Relaxed structures: TiPt6Ga

One point defect at a time was put into TiPt6Ga: Ga-on-Pt antisite (next to 2 Ga, 8 Pt and 2 Ti); He interstitial. The perfect cell has 32 atoms. Its lattice was held, and the atoms relaxed.

A neutral Ga-on-Pt antisite (next to 2 Ga, 8 Pt and 2 Ti) in TiPt6Ga (P4/mmm), 32-atom cell, relaxed in r2SCAN:
32
Lattice="0 7.8319 0 -7.8319 0 0 3.9159 3.9159 7.8208" pbc="T T T"
Pt -5.932 1.958 0.015
Pt -1.9 1.958 0.015
Ti -3.916 3.911 0.022
Pt -5.892 5.874 0.006
Pt -1.94 5.874 0.006
Ti -3.916 7.837 0.022
Ga 0 1.958 1.93
Pt -5.939 3.903 1.916
Pt -1.893 3.903 1.916
Pt -3.916 5.874 1.895
Pt 0 5.874 1.936
Pt -5.939 7.845 1.916
Pt -1.893 7.845 1.916
Pt -3.916 1.958 1.973
Pt -1.776 1.958 3.876
Pt 1.776 1.958 3.876
Ga -3.916 3.901 3.89
Pt -5.839 5.874 3.901
Pt -1.993 5.874 3.901
Ga -3.916 7.847 3.89
Ga 0 4.016 3.99
Ga 0 7.732 3.99
Pt -3.916 9.79 5.835
Pt -1.952 3.917 5.892
Pt 1.952 3.917 5.892
Pt -3.916 5.874 5.901
Pt 0 5.874 5.933
Pt -1.952 7.831 5.892
Pt 1.952 7.831 5.892
Pt 0 9.79 5.979
Ti -3.916 7.91 7.737
Ti -3.916 11.669 7.737

A neutral Ga-on-Pt antisite (next to 2 Ga, 8 Pt and 2 Ti) in TiPt6Ga (P4/mmm), 32-atom cell, relaxed in PBEsol:
32
Lattice="0 7.7891 0 -7.7891 0 0 3.8945 3.8945 7.786" pbc="T T T"
Pt -5.892 1.947 0.012
Pt -1.897 1.947 0.012
Ti -3.895 3.891 0.02
Pt -5.856 5.842 0.006
Pt -1.933 5.842 0.006
Ti -3.895 7.792 0.02
Ga 0 1.947 1.919
Pt -5.901 3.883 1.907
Pt -1.888 3.883 1.907
Pt -3.895 5.842 1.89
Pt 0 5.842 1.923
Pt -5.901 7.801 1.907
Pt -1.888 7.801 1.907
Pt -3.895 1.947 1.956
Pt -1.785 1.947 3.862
Pt 1.785 1.947 3.862
Ga -3.895 3.877 3.874
Pt -5.809 5.842 3.885
Pt -1.98 5.842 3.885
Ga -3.895 7.807 3.874
Ga 0 3.988 3.967
Ga 0 7.695 3.967
Pt -3.895 9.736 5.823
Pt -1.942 3.895 5.868
Pt 1.942 3.895 5.868
Pt -3.895 5.842 5.877
Pt 0 5.842 5.905
Pt -1.942 7.788 5.868
Pt 1.942 7.788 5.868
Pt 0 9.736 5.942
Ti -3.895 7.862 7.708
Ti -3.895 11.611 7.708

A neutral He interstitial in TiPt6Ga (P4/mmm), 32-atom cell, relaxed in r2SCAN:
33
Lattice="0 7.8319 0 -7.8319 0 0 3.9159 3.9159 7.8208" pbc="T T T"
Ti 0 3.923 0.042
Ti -3.916 3.956 0.037
Pt -5.875 5.892 0.009
Pt -1.957 5.892 0.009
Pt 0 1.877 1.835
Pt -3.916 2.005 1.841
Pt -3.916 5.863 1.878
Pt 0 5.948 1.858
Pt -5.845 7.85 1.879
Pt -1.987 7.85 1.879
Pt -5.925 3.907 1.993
Pt -1.907 3.907 1.993
He 0 2.817 3.91
Ga -3.916 3.922 3.91
Ga 0 4.617 3.91
Pt -5.765 5.986 3.91
Pt -2.067 5.985 3.91
Ga -3.916 7.84 3.91
Ga 0 7.944 3.91
Pt -5.696 9.684 3.91
Pt -2.136 9.684 3.91
Pt -1.907 3.907 5.828
Pt 1.907 3.907 5.828
Pt -3.916 5.863 5.943
Pt -1.987 7.85 5.941
Pt 1.987 7.85 5.942
Pt 0 5.948 5.963
Pt 0 9.709 5.986
Pt -3.916 9.837 5.98
Ti 0 3.923 7.779
Ti -3.916 3.956 7.784
Pt -1.957 5.892 7.812
Pt 1.957 5.892 7.812

A neutral He interstitial in TiPt6Ga (P4/mmm), 32-atom cell, relaxed in PBEsol:
33
Lattice="0 7.7891 0 -7.7891 0 0 3.8945 3.8945 7.786" pbc="T T T"
Ti -3.895 3.933 0.035
Ti 0 3.906 0.039
Pt -5.843 5.862 0.011
Pt -1.946 5.861 0.011
Pt 0 1.877 1.825
Pt -3.894 1.991 1.835
Pt -3.895 5.838 1.877
Pt 0 5.918 1.857
Pt -5.815 7.811 1.87
Pt -1.974 7.811 1.868
Pt -5.889 3.89 1.979
Pt -1.899 3.89 1.981
He 0.002 2.752 3.893
Ga -3.895 3.91 3.893
Ga -0.002 4.541 3.893
Pt -5.751 5.956 3.893
Pt -2.04 5.959 3.893
Ga -3.895 7.795 3.893
Ga 0 7.887 3.893
Pt -5.667 9.641 3.893
Pt -2.12 9.64 3.893
Pt -1.9 3.89 5.806
Pt 1.9 3.89 5.807
Pt -3.895 5.838 5.909
Pt 0 5.918 5.929
Pt -1.974 7.811 5.918
Pt 1.974 7.811 5.916
Pt 0 9.666 5.961
Pt -3.894 9.779 5.951
Ti 0 3.906 7.747
Ti -3.895 3.933 7.751
Pt -1.946 5.861 7.775
Pt 1.946 5.862 7.775
